Relaxed surfaces of BaAlAg7 (Imm2)

Miller indices refer to the conventional cell with roughly a = 4.6 Å, b = 10.3 Å, c = 8.3 Å. A slab's termination, or an adsorbate's site, needn't be the most stable one. Unless it was free, the lattice is the bulk crystal's, which may come from another functional.

A (001) slab (21 Ag, 3 Al and 3 Ba atoms), relaxed in r2SCAN with the first 9 atoms held:
27
Lattice="4.651 0 0 0 10.1776 0 0 0 27.3993" pbc="T T F"
Ba 2.326 5.089 12.143
Al 0 0 12.813
Ag 2.326 1.418 13.03
Ag 2.326 8.76 13.03
Ag 0 2.576 13.828
Ag 0 7.602 13.828
Ag 0 5.089 14.879
Ag 2.326 3.212 15.256
Ag 2.326 6.965 15.256
Ba 0 0 8.242
Al 2.326 5.089 8.498
Ag 0 3.752 8.842
Ag 0 6.425 8.842
Ag 2.326 2.513 9.507
Ag 2.326 7.665 9.507
Ag 2.326 0 10.646
Ag 0 1.952 11.037
Ag 0 8.225 11.037
Ba 0 0 16.256
Ag 0 3.644 17.228
Al 2.326 5.089 17.156
Ag 0 6.534 17.228
Ag 2.326 2.515 18.075
Ag 2.326 7.663 18.075
Ag 2.326 0 19.213
Ag 0 1.472 19.17
Ag 0 8.705 19.17

A (001) slab (42 Ag, 6 Al and 6 Ba atoms), relaxed in r2SCAN with the first 20 atoms held:
54
Lattice="9.3021 0 0 0 10.1776 0 0 0 28.5292" pbc="T T F"
Ba 2.326 5.089 12.143
Ba 6.977 5.089 12.143
Al 0 0 12.813
Al 4.651 0 12.813
Ag 2.326 1.418 13.03
Ag 6.977 1.418 13.03
Ag 2.326 8.76 13.03
Ag 6.977 8.76 13.03
Ag 0 2.576 13.828
Ag 4.651 2.576 13.828
Ag 0 7.602 13.828
Ag 4.651 7.602 13.828
Ag 0 5.089 14.879
Ag 4.651 5.089 14.879
Ag 2.326 3.212 15.256
Ag 6.977 3.212 15.256
Ag 2.326 6.965 15.256
Ag 6.977 6.965 15.256
Ba 0 0 16.386
Ba 4.651 0 16.386
Ba 0.198 0 8.214
Al 2.493 5.089 8.522
Al 7.161 5.089 8.519
Ag 0.174 3.746 8.834
Ag 0.174 6.432 8.834
Ag 4.821 3.764 8.928
Ag 4.821 6.414 8.928
Ag 2.485 2.579 9.634
Ag 7.156 2.579 9.618
Ag 2.485 7.599 9.634
Ag 7.156 7.598 9.618
Ag 2.566 0 10.644
Ag 7.14 0 10.64
Ag 4.822 1.841 10.979
Ag 0.156 1.892 11.024
Ag 0.156 8.285 11.024
Ag 4.822 8.337 10.979
Ag 4.649 3.5 17.056
Ag 4.649 6.677 17.056
Ag 9.3 3.616 17.225
Al 2.316 5.089 17.165
Al 6.981 5.089 17.164
Ag 9.3 6.562 17.225
Ag 2.343 2.619 18.254
Ag 6.954 2.619 18.253
Ag 2.343 7.558 18.254
Ag 6.954 7.558 18.253
Ag 2.314 0 19.263
Ag 6.984 0 19.263
Ag 4.649 1.487 19.31
Ag 9.3 1.511 19.256
Ag 4.649 8.691 19.31
Ag 9.3 8.666 19.256
Ba 4.648 5.089 19.918

A (010) slab (21 Ag, 3 Al and 3 Ba atoms), relaxed in r2SCAN with the first 9 atoms held:
27
Lattice="4.651 0 0 0 8.4862 0 0 0 29.6486" pbc="T T F"
Ag 0 1.517 12.989
Ba 2.326 4.253 12.989
Al 2.326 7.826 12.989
Ag 0 7.609 14.407
Ag 2.326 1.14 14.865
Ag 0 2.568 15.502
Ag 2.326 6.811 15.564
Ag 0 5.383 16.201
Ag 2.326 3.366 16.66
Al 0 3.67 8.006
Ag 2.326 5.15 8.218
Ba 0 8.248 8.243
Ag 2.326 2.45 8.661
Ag 0 5.284 10.024
Ag 0 2.495 10.411
Ag 2.326 6.754 10.438
Ag 2.326 1.06 11.064
Ag 0 7.565 11.635
Ba 0 0.011 17.931
Ag 2.326 5.769 18.046
Al 0 3.6 18.087
Ag 2.326 3.546 19.626
Ag 0 5.376 19.962
Ag 0 2.356 20.479
Ag 2.326 6.673 20.639
Ag 2.326 0.955 20.785
Ag 0 8.026 21.213

A (011) slab (14 Ag, 2 Al and 2 Ba atoms), relaxed in r2SCAN with the first 8 atoms held:
18
Lattice="4.651 0 0 2.3255 6.6257 0 0 0 27.4815" pbc="T T F"
Ag 2.326 6.292 11.119
Ag 2.326 1.066 11.248
Ag 4.651 4.888 11.808
Al 4.651 2.295 11.989
Ag 2.326 3.244 13.064
Ag 4.651 3.623 14.418
Ba 4.651 0.006 14.733
Ag 2.326 3.197 15.922
Ag 2.326 2.567 7.885
Ba 4.651 5.552 8.463
Ag 4.651 1.967 9.32
Ag 2.326 3.69 10.326
Ag 4.651 5.022 16.699
Ag 4.651 2.356 17.663
Ag 2.326 0.909 17.779
Ag 2.326 6.067 18.286
Al 2.326 3.469 18.606
Ag 4.651 4.679 19.369

A (013) slab (28 Ag, 4 Al and 4 Ba atoms), relaxed in r2SCAN with the first 16 atoms held:
36
Lattice="4.651 0 0 2.3255 15.8451 0 0 0 25.814" pbc="T T F"
Al 2.326 6.999 10.795
Ag 2.326 4.245 11.084
Ag 2.326 15.479 11.284
Ag 2.326 1.543 11.423
Ag 4.651 8.307 11.385
Ba 4.651 12.081 11.513
Ag 4.651 3.249 12.289
Ag 2.326 9.208 12.463
Ag 4.651 15.38 13.351
Al 4.651 0.96 13.521
Ag 2.326 14.051 13.809
Ag 4.651 9.439 14.01
Ag 2.326 2.267 14.11
Ag 2.326 11.348 14.149
Ba 2.326 6.042 14.238
Ag 4.651 13.055 15.015
Al 4.653 13.113 8.065
Ag 2.328 11.718 8.2
Ag 4.653 10.371 8.547
Ag 2.329 5.731 8.595
Ag 4.654 7.527 8.71
Ag 2.327 14.34 8.675
Ba 4.651 2.351 9.006
Ag 2.328 9.187 9.463
Ag 4.652 15.315 9.663
Ag 4.652 5.573 10.676
Ag 4.65 3.086 15.274
Ag 2.313 9.319 16.062
Al 4.634 10.721 16.359
Ag 4.64 7.963 16.556
Ag 2.322 3.738 16.659
Ba 6.915 15.735 16.745
Ag 2.304 12.106 16.805
Ag 4.645 5.223 17.01
Ag 2.318 6.676 17.4
Ag 4.623 13.237 17.773
